Relaxed structures from a DFT study of gaseous 4-MeOC6H4NH2; name: 4-methoxyaniline

They can include metastable forms and fragments. An ion may have rearranged or come apart. Learned potentials proposed many of the starting structures.

The neutral form of the molecule with SMILES Nc1ccc(OC)cc1 (7 C, 9 H, 1 N and 1 O atoms, singlet), relaxed in ωB97X-D3(BJ):
18
pbc="F F F"
N 3.227 0.184 0.623
C 1.876 0.091 0.24
C 1.526 -0.33 -1.055
C 0.195 -0.477 -1.422
C -0.831 -0.211 -0.506
O -2.112 -0.386 -0.966
C -3.167 -0.137 -0.062
C -0.497 0.207 0.783
C 0.847 0.354 1.146
H 3.396 0.818 1.39
H 3.861 0.365 -0.14
H 2.314 -0.55 -1.782
H -0.075 -0.803 -2.429
H -4.099 -0.336 -0.609
H -3.115 -0.803 0.818
H -3.169 0.913 0.282
H -1.267 0.425 1.525
H 1.092 0.677 2.163

The cation of the molecule with SMILES Nc1ccc(OC)cc1 (7 C, 9 H, 1 N and 1 O atoms, charge +1, doublet), relaxed in ωB97X-D3(BJ):
18
pbc="F F F"
N 2.293 0.257 2.238
C 1.423 0.1 1.24
C 1.836 -0.497 0.001
C 0.939 -0.653 -1.013
C -0.419 -0.223 -0.856
O -1.197 -0.419 -1.896
C -2.584 -0.029 -1.864
C -0.838 0.371 0.371
C 0.062 0.527 1.392
H 3.254 -0.041 2.148
H 2.019 0.676 3.115
H 2.873 -0.823 -0.118
H 1.226 -1.103 -1.966
H -2.986 -0.304 -2.846
H -3.114 -0.58 -1.074
H -2.668 1.057 -1.714
H -1.868 0.703 0.506
H -0.251 0.982 2.335

The anion of the molecule with SMILES Nc1ccc(OC)cc1 (7 C, 9 H, 1 N and 1 O atoms, charge -1, doublet), relaxed in ωB97X-D3(BJ):
18
pbc="F F F"
N 3.833 0.141 -0.194
C 2.381 0.085 -0.122
C 1.629 -0.064 -1.296
C 0.238 -0.126 -1.276
C -0.526 -0.037 -0.056
O -1.798 -0.091 -0.025
C -4.986 -0.162 0.136
C 0.281 0.118 1.132
C 1.67 0.174 1.087
H 4.248 -0.643 0.299
H 4.182 0.983 0.251
H 2.169 -0.132 -2.248
H -0.324 -0.243 -2.209
H -3.888 -0.14 0.085
H -5.501 -0.445 1.06
H -5.594 0.099 -0.736
H -0.246 0.192 2.089
H 2.234 0.291 2.024

The neutral form of the molecule with SMILES Nc1ccc([O])cc1 (6 C, 6 H, 1 N and 1 O atoms, doublet), relaxed in ωB97X-D3(BJ):
14
pbc="F F F"
N -2.302 0.027 0.125
C -0.935 0.011 0.05
C -0.187 1.195 0.301
C 1.182 1.181 0.254
C 1.925 -0.035 -0.051
O 3.172 -0.055 -0.096
C 1.124 -1.226 -0.299
C -0.245 -1.196 -0.249
H -2.786 0.906 0.168
H -2.827 -0.76 -0.215
H -0.725 2.12 0.534
H 1.767 2.085 0.444
H 1.664 -2.148 -0.529
H -0.827 -2.105 -0.437

The cation of the molecule with SMILES Nc1ccc([O])cc1 (6 C, 6 H, 1 N and 1 O atoms, charge +1, singlet), relaxed in ωB97X-D3(BJ):
14
pbc="F F F"
N -2.137 0.651 0.008
C -0.89 0.271 0.004
C 0.159 1.251 0.272
C 1.446 0.865 0.268
C 1.828 -0.557 -0.007
O 2.983 -0.908 -0.012
C 0.716 -1.524 -0.277
C -0.568 -1.127 -0.271
H -2.891 -0.002 -0.173
H -2.397 1.613 0.194
H -0.132 2.287 0.472
H 2.266 1.562 0.464
H 1.006 -2.559 -0.476
H -1.388 -1.824 -0.466

The anion of the molecule with SMILES Nc1ccc([O])cc1 (6 C, 6 H, 1 N and 1 O atoms, charge -1, singlet), relaxed in ωB97X-D3(BJ):
14
pbc="F F F"
N -2.402 0.218 0.111
C -0.952 0.107 0.051
C -0.151 1.204 0.402
C 1.238 1.145 0.36
C 1.958 -0.041 -0.046
O 3.226 -0.108 -0.089
C 1.097 -1.15 -0.399
C -0.29 -1.066 -0.349
H -2.814 0.042 -0.799
H -2.789 -0.473 0.745
H -0.653 2.127 0.717
H 1.837 2.019 0.64
H 1.585 -2.08 -0.716
H -0.891 -1.943 -0.63

The neutral form of the molecule with SMILES COc1ccc([NH])cc1 (7 C, 8 H, 1 N and 1 O atoms, doublet), relaxed in ωB97X-D3(BJ):
17
pbc="F F F"
C -2.204 -1.852 -0.693
O -1.151 -1.743 0.251
C -0.34 -0.658 0.186
C 0.689 -0.606 1.156
C 1.568 0.451 1.183
C 1.472 1.529 0.233
N 2.283 2.583 0.195
C 0.418 1.443 -0.736
C -0.466 0.378 -0.761
H -2.91 -1.009 -0.605
H -2.728 -2.789 -0.461
H -1.816 -1.899 -1.724
H 0.76 -1.426 1.875
H 2.362 0.485 1.936
H 2.977 2.503 0.942
H 0.337 2.256 -1.461
H -1.253 0.354 -1.516

The cation of the molecule with SMILES COc1ccc([NH])cc1 (7 C, 8 H, 1 N and 1 O atoms, charge +1, singlet), relaxed in ωB97X-D3(BJ):
17
pbc="F F F"
C -1.331 -2.393 -1.163
O -0.61 -1.919 0.009
C -0.175 -0.712 0.109
C 0.521 -0.421 1.347
C 1.021 0.814 1.561
C 0.865 1.873 0.546
N 1.299 3.069 0.651
C 0.148 1.53 -0.697
C -0.353 0.29 -0.912
H -2.256 -1.814 -1.283
H -1.561 -3.442 -0.946
H -0.685 -2.315 -2.047
H 0.616 -1.232 2.073
H 1.55 1.054 2.488
H 1.786 3.235 1.537
H 0.045 2.331 -1.435
H -0.88 0.052 -1.836

The anion of the molecule with SMILES COc1ccc([NH])cc1 (7 C, 8 H, 1 N and 1 O atoms, charge -1, singlet), relaxed in ωB97X-D3(BJ):
17
pbc="F F F"
C -2.368 -1.465 -0.78
O -1.998 -0.866 0.441
C -0.722 -0.269 0.385
C 0.431 -1.007 0.697
C 1.69 -0.427 0.653
C 1.904 0.957 0.285
N 3.134 1.461 0.253
C 0.682 1.673 -0.017
C -0.574 1.075 0.031
H -2.406 -0.724 -1.602
H -3.372 -1.907 -0.65
H -1.66 -2.263 -1.074
H 0.321 -2.059 0.987
H 2.578 -1.016 0.908
H 3.074 2.442 -0.022
H 0.76 2.733 -0.291
H -1.471 1.661 -0.205

The neutral form of the molecule with SMILES COc1cc[c]cc1 (7 C, 7 H and 1 O atoms, doublet), relaxed in ωB97X-D3(BJ):
15
pbc="F F F"
C 2.449 -0.242 0.1
O 1.28 -1.039 0.108
C 0.072 -0.404 0.027
C -1.052 -1.246 0.033
C -2.337 -0.706 -0.046
C -2.438 0.671 -0.127
C -1.372 1.539 -0.136
C -0.081 0.985 -0.056
H 2.475 0.445 0.964
H 3.296 -0.937 0.168
H 2.534 0.343 -0.832
H -0.895 -2.326 0.1
H -3.215 -1.358 -0.042
H -1.5 2.624 -0.201
H 0.783 1.651 -0.061

The cation of the molecule with SMILES COc1cc[c]cc1 (7 C, 7 H and 1 O atoms, charge +1, triplet), relaxed in ωB97X-D3(BJ):
15
pbc="F F F"
C -2.492 -0.107 0.081
O -1.275 -0.895 0.173
C -0.095 -0.369 0.059
C 0.998 -1.31 0.182
C 2.295 -0.864 0.08
C 2.457 0.507 -0.142
C 1.443 1.472 -0.272
C 0.144 1.033 -0.169
H -2.551 0.36 -0.912
H -2.503 0.643 0.884
H -3.306 -0.826 0.216
H 0.748 -2.361 0.354
H 3.148 -1.544 0.166
H 1.678 2.527 -0.444
H -0.689 1.733 -0.258

The anion of the molecule with SMILES COc1cc[c]cc1 (7 C, 7 H and 1 O atoms, charge -1, singlet), relaxed in ωB97X-D3(BJ):
15
pbc="F F F"
C 2.456 -0.059 0.296
O 1.507 0.645 -0.457
C 0.166 0.296 -0.26
C -0.78 1.003 -1.009
C -2.143 0.705 -0.865
C -2.683 -0.284 0.003
C -1.664 -0.949 0.721
C -0.277 -0.694 0.617
H 2.307 0.075 1.385
H 3.444 0.342 0.02
H 2.438 -1.144 0.079
H -0.427 1.781 -1.698
H -2.83 1.304 -1.488
H -1.94 -1.747 1.433
H 0.427 -1.274 1.224
